Relaxed structures: Fm-3m YN(100) on P42/mnm TiO2(100)

6 cells of YN(100) on 5 of TiO2(100), with [01-3] along [012]; the film is strained by −1.0% and −4.3% in the plane and +1.3% along its normal. The learned potential PET-MAD placed the film on the substrate, for up to three pairs of terminations. DFT then relaxed up to 6 Å on each side of the interface, with the rest of the substrate held and the rest of the film rigid, and the same atoms of each slab alone.

The strained slab of Fm-3m YN(100) alone (60 N and 60 Y atoms), relaxed in r2SCAN+rVV10:
120
Lattice="-5.9148 4.5875 0 -2.9574 -9.175 0 0 0 35.84" pbc="T T F"
Y -5.886 -5.061 6.825
Y -2.929 -3.531 6.826
Y -7.366 -2.003 6.825
Y -4.408 -0.473 6.825
Y -1.451 1.056 6.825
Y -5.886 2.585 6.825
N -3.671 -5.828 6.881
N -8.105 -4.297 6.88
N -5.147 -2.768 6.881
N -2.191 -1.24 6.881
N -6.627 0.29 6.881
N -3.67 1.82 6.88
N -5.887 -5.057 9.236
N -2.93 -3.528 9.236
N -7.365 -1.998 9.236
N -4.409 -0.47 9.236
N -1.451 1.06 9.237
N -5.887 2.589 9.237
Y -3.669 -5.824 9.251
Y -8.105 -4.296 9.251
Y -5.147 -2.766 9.251
Y -2.189 -1.237 9.251
Y -6.626 0.291 9.252
Y -3.668 1.821 9.251
N -3.668 -5.822 11.734
Y -5.886 -5.057 11.734
N -8.104 -4.293 11.734
Y -2.929 -3.528 11.734
N -5.147 -2.763 11.734
Y -7.365 -1.999 11.734
N -2.189 -1.234 11.734
Y -4.407 -0.47 11.734
N -6.625 0.295 11.734
Y -1.45 1.06 11.734
N -3.668 1.824 11.734
Y -5.886 2.589 11.734
Y -3.668 -5.822 14.209
N -5.886 -5.057 14.209
Y -8.104 -4.293 14.209
N -2.929 -3.528 14.209
Y -5.147 -2.763 14.209
N -7.365 -1.999 14.209
Y -2.189 -1.234 14.209
N -4.407 -0.47 14.209
Y -6.625 0.295 14.209
N -1.45 1.06 14.209
Y -3.668 1.824 14.209
N -5.886 2.589 14.209
N -3.668 -5.822 16.684
Y -5.886 -5.057 16.684
N -8.104 -4.293 16.684
Y -2.929 -3.528 16.684
N -5.147 -2.763 16.684
Y -7.365 -1.999 16.684
N -2.189 -1.234 16.684
Y -4.407 -0.47 16.684
N -6.625 0.295 16.684
Y -1.45 1.06 16.684
N -3.668 1.824 16.684
Y -5.886 2.589 16.684
Y -3.668 -5.822 19.159
N -5.886 -5.057 19.159
Y -8.104 -4.293 19.159
N -2.929 -3.528 19.159
Y -5.147 -2.763 19.159
N -7.365 -1.999 19.159
Y -2.189 -1.234 19.159
N -4.407 -0.47 19.159
Y -6.625 0.295 19.159
N -1.45 1.06 19.159
Y -3.668 1.824 19.159
N -5.886 2.589 19.159
N -3.668 -5.822 21.634
Y -5.886 -5.057 21.634
N -8.104 -4.293 21.634
Y -2.929 -3.528 21.634
N -5.147 -2.763 21.634
Y -7.365 -1.999 21.634
N -2.189 -1.234 21.634
Y -4.407 -0.47 21.634
N -6.625 0.295 21.634
Y -1.45 1.06 21.634
N -3.668 1.824 21.634
Y -5.886 2.589 21.634
Y -3.668 -5.822 24.11
N -5.886 -5.057 24.11
Y -8.104 -4.293 24.11
N -2.929 -3.528 24.11
Y -5.147 -2.763 24.11
N -7.365 -1.999 24.11
Y -2.189 -1.234 24.11
N -4.407 -0.47 24.11
Y -6.625 0.295 24.11
N -1.45 1.06 24.11
Y -3.668 1.824 24.11
N -5.886 2.589 24.11
N -3.669 -5.823 26.605
Y -5.885 -5.058 26.59
N -8.105 -4.294 26.605
Y -2.928 -3.529 26.59
N -5.148 -2.765 26.605
Y -7.364 -2 26.59
N -2.19 -1.236 26.605
Y -4.407 -0.47 26.59
N -6.627 0.293 26.605
Y -1.449 1.059 26.59
N -3.669 1.822 26.605
Y -5.885 2.588 26.59
Y -3.668 -5.826 29.015
N -5.887 -5.061 28.96
Y -8.104 -4.296 29.015
N -2.93 -3.532 28.96
Y -5.147 -2.767 29.015
N -7.366 -2.003 28.96
Y -2.19 -1.238 29.015
N -4.408 -0.474 28.96
Y -6.626 0.291 29.015
N -1.451 1.055 28.96
Y -3.668 1.82 29.015
N -5.887 2.584 28.96
